Relaxed structures: P21/m HfSe3(001) on Pcca BiGaO3(001)

3 cells of HfSe3(001) on 2 of BiGaO3(001), with [100] along [010]; the film is strained by −3.1% and −4.3% in the plane and +2.6% along its normal. The learned potential PET-MAD placed the film on the substrate, for up to three pairs of terminations. DFT then relaxed up to 6 Å on each side of the interface, with the rest of the substrate held and the rest of the film rigid, and the same atoms of each slab alone.

The interface (16 Bi, 16 Ga, 18 Hf, 48 O and 54 Se atoms), relaxed in r2SCAN+rVV10:
152
Lattice="5.1431 0 0 0 10.8267 0 0 0 61.44" pbc="T T F"
O 3.397 3.028 6.906
O 3.397 8.441 6.906
Bi 4.869 4.145 7.916
Bi 4.869 9.559 7.916
Ga 2.709 2.04 8.247
Ga 2.709 7.453 8.247
O 0.915 2.176 8.563
O 0.915 7.589 8.563
O 3.631 0.543 8.835
O 3.631 5.956 8.835
O 3.619 3.261 9.532
O 3.619 8.675 9.532
O 0.881 4.848 10.027
O 0.881 10.261 10.027
Bi 5.062 1.34 10.334
Bi 5.062 6.754 10.334
Ga 2.452 4.161 10.676
Ga 2.452 9.574 10.676
O 1.88 2.678 11.69
O 3.313 5.403 11.75
O 1.88 8.091 11.69
O 3.313 10.816 11.75
Ga 2.572 1.353 12.803
Ga 2.572 6.767 12.803
Bi 0 4.06 13.068
Bi 0 9.473 13.068
O 1.187 0.512 13.689
O 3.956 2.194 13.689
O 1.187 5.926 13.689
O 3.956 7.608 13.689
O 1.187 3.219 14.697
O 3.956 4.901 14.697
O 1.187 8.632 14.697
O 3.956 10.315 14.697
Bi 0 1.353 15.318
Bi 0 6.767 15.318
Ga 2.572 4.06 15.583
Ga 2.572 9.473 15.583
O 1.854 0 16.662
O 3.289 2.707 16.662
O 1.854 5.413 16.662
O 3.289 8.12 16.662
Ga 2.572 1.353 17.741
Ga 2.572 6.767 17.741
Bi 0 4.06 18.007
Bi 0 9.473 18.007
O 3.956 0.512 18.628
O 1.187 2.194 18.628
O 3.956 5.926 18.628
O 1.187 7.608 18.628
O 3.956 3.219 19.636
O 1.187 4.901 19.636
O 3.956 8.632 19.636
O 1.187 10.315 19.636
Bi 0 1.353 20.257
Bi 0 6.767 20.257
Ga 2.572 4.06 20.522
Ga 2.572 9.473 20.522
O 1.829 2.701 21.578
O 3.26 5.384 21.635
O 1.827 8.111 21.572
O 3.268 10.794 21.632
Ga 2.684 1.45 22.634
Ga 2.676 6.862 22.643
Bi 0.063 4.05 22.997
Bi 0.067 9.451 22.957
O 4.243 2.141 23.31
O 4.242 7.559 23.298
O 1.506 0.539 23.753
O 1.497 5.962 23.773
O 1.489 3.259 24.508
O 1.494 8.648 24.462
O 4.226 10.29 24.734
O 4.209 4.902 24.757
Ga 2.426 10.147 25.019
Ga 2.411 4.769 25.064
Bi 0.244 1.428 25.39
Bi 0.242 6.881 25.406
O 1.756 0.312 26.36
O 1.764 5.805 26.394
Se 4.894 0.787 28.794
Se 4.913 4.412 28.767
Se 2.674 8.054 28.843
Se 5.078 8.011 28.963
Se 2.521 0.828 29.136
Se 2.527 4.396 29.066
Hf 3.816 6.211 30.547
Hf 3.816 2.615 30.584
Hf 3.817 9.83 30.575
Se 1.242 2.612 31.622
Se 1.245 6.219 31.601
Se 1.245 9.822 31.613
Se 3.823 0.803 32.593
Se 3.821 4.427 32.583
Se 3.813 8.014 32.571
Hf 1.246 0.807 33.621
Hf 1.246 4.415 33.621
Hf 1.246 8.024 33.621
Se 2.426 2.524 35.271
Se 0.055 2.686 35.264
Se 2.426 6.133 35.271
Se 0.055 6.295 35.264
Se 2.426 9.742 35.271
Se 0.055 9.904 35.264
Se 3.807 0.702 38.58
Se 1.451 0.917 38.587
Se 3.807 4.311 38.58
Se 1.451 4.526 38.587
Se 3.807 7.92 38.58
Se 1.451 8.135 38.587
Hf 2.633 2.612 40.247
Hf 2.633 6.221 40.247
Hf 2.633 9.829 40.247
Se 0.064 2.608 41.275
Se 0.064 6.217 41.275
Se 0.064 9.826 41.275
Se 2.638 0.809 42.249
Se 2.638 4.418 42.249
Se 2.638 8.027 42.249
Hf 0.069 0.807 43.286
Hf 0.069 4.415 43.286
Hf 0.069 8.024 43.286
Se 1.249 2.524 44.936
Se 4.021 2.686 44.929
Se 1.249 6.133 44.936
Se 4.021 6.295 44.929
Se 1.249 9.742 44.936
Se 4.021 9.904 44.929
Se 2.63 0.702 48.245
Se 2.63 4.311 48.245
Se 2.63 7.92 48.245
Se 0.273 0.917 48.252
Se 0.273 4.526 48.252
Se 0.273 8.135 48.252
Hf 1.455 2.612 49.911
Hf 1.455 6.221 49.911
Hf 1.455 9.829 49.911
Se 4.027 2.611 50.946
Se 4.027 6.22 50.946
Se 4.027 9.829 50.946
Se 1.456 0.808 51.911
Se 1.456 4.417 51.911
Se 1.456 8.026 51.911
Hf 4.027 0.806 52.97
Hf 4.027 4.415 52.97
Hf 4.027 8.024 52.97
Se 0.085 2.618 54.586
Se 2.826 2.602 54.594
Se 0.085 6.227 54.586
Se 2.826 6.211 54.594
Se 0.085 9.836 54.586
Se 2.826 9.82 54.594

The strained slab of P21/m HfSe3(001) alone (18 Hf and 54 Se atoms), relaxed in r2SCAN+rVV10:
72
Lattice="5.1431 0 0 0 10.8267 0 0 0 40.32" pbc="T T F"
Se 5.026 0.792 7.31
Se 2.676 4.418 7.306
Se 2.665 8.031 7.322
Se 5.05 8.007 7.346
Se 2.641 0.809 7.357
Se 5.06 4.402 7.361
Hf 3.85 2.605 8.981
Hf 3.85 6.214 8.981
Hf 3.85 9.823 8.981
Se 1.279 2.605 10.015
Se 1.279 6.214 10.015
Se 1.279 9.823 10.015
Se 3.851 0.801 10.988
Se 3.849 4.41 10.988
Se 3.85 8.019 10.988
Hf 1.28 0.802 12.025
Hf 1.28 4.411 12.025
Hf 1.28 8.02 12.025
Se 2.46 2.52 13.675
Se 0.089 2.682 13.668
Se 2.46 6.129 13.675
Se 0.089 6.291 13.668
Se 2.46 9.738 13.675
Se 0.089 9.9 13.668
Se 3.841 0.698 16.983
Se 1.484 0.913 16.991
Se 3.841 4.307 16.983
Se 1.484 4.522 16.991
Se 3.841 7.916 16.983
Se 1.484 8.131 16.991
Hf 2.666 2.608 18.65
Hf 2.666 6.216 18.65
Hf 2.666 9.825 18.65
Se 0.097 2.604 19.679
Se 0.097 6.213 19.679
Se 0.097 9.822 19.679
Se 2.672 0.805 20.653
Se 2.672 4.414 20.653
Se 2.672 8.023 20.653
Hf 0.102 0.802 21.69
Hf 0.102 4.411 21.69
Hf 0.102 8.02 21.69
Se 1.283 2.52 23.34
Se 4.054 2.682 23.333
Se 1.283 6.129 23.34
Se 4.054 6.291 23.333
Se 1.283 9.738 23.34
Se 4.054 9.9 23.333
Se 2.663 0.698 26.648
Se 2.663 4.307 26.648
Se 2.663 7.916 26.648
Se 0.307 0.913 26.656
Se 0.307 4.522 26.656
Se 0.307 8.131 26.656
Hf 1.489 2.608 28.315
Hf 1.489 6.216 28.315
Hf 1.489 9.825 28.315
Se 4.061 2.607 29.35
Se 4.061 6.216 29.35
Se 4.061 9.825 29.35
Se 1.49 0.804 30.314
Se 1.49 4.413 30.314
Se 1.49 8.022 30.314
Hf 4.06 0.802 31.373
Hf 4.06 4.411 31.373
Hf 4.06 8.02 31.373
Se 0.118 2.614 32.989
Se 2.859 2.598 32.998
Se 0.118 6.223 32.989
Se 2.859 6.207 32.998
Se 0.118 9.832 32.989
Se 2.859 9.816 32.998
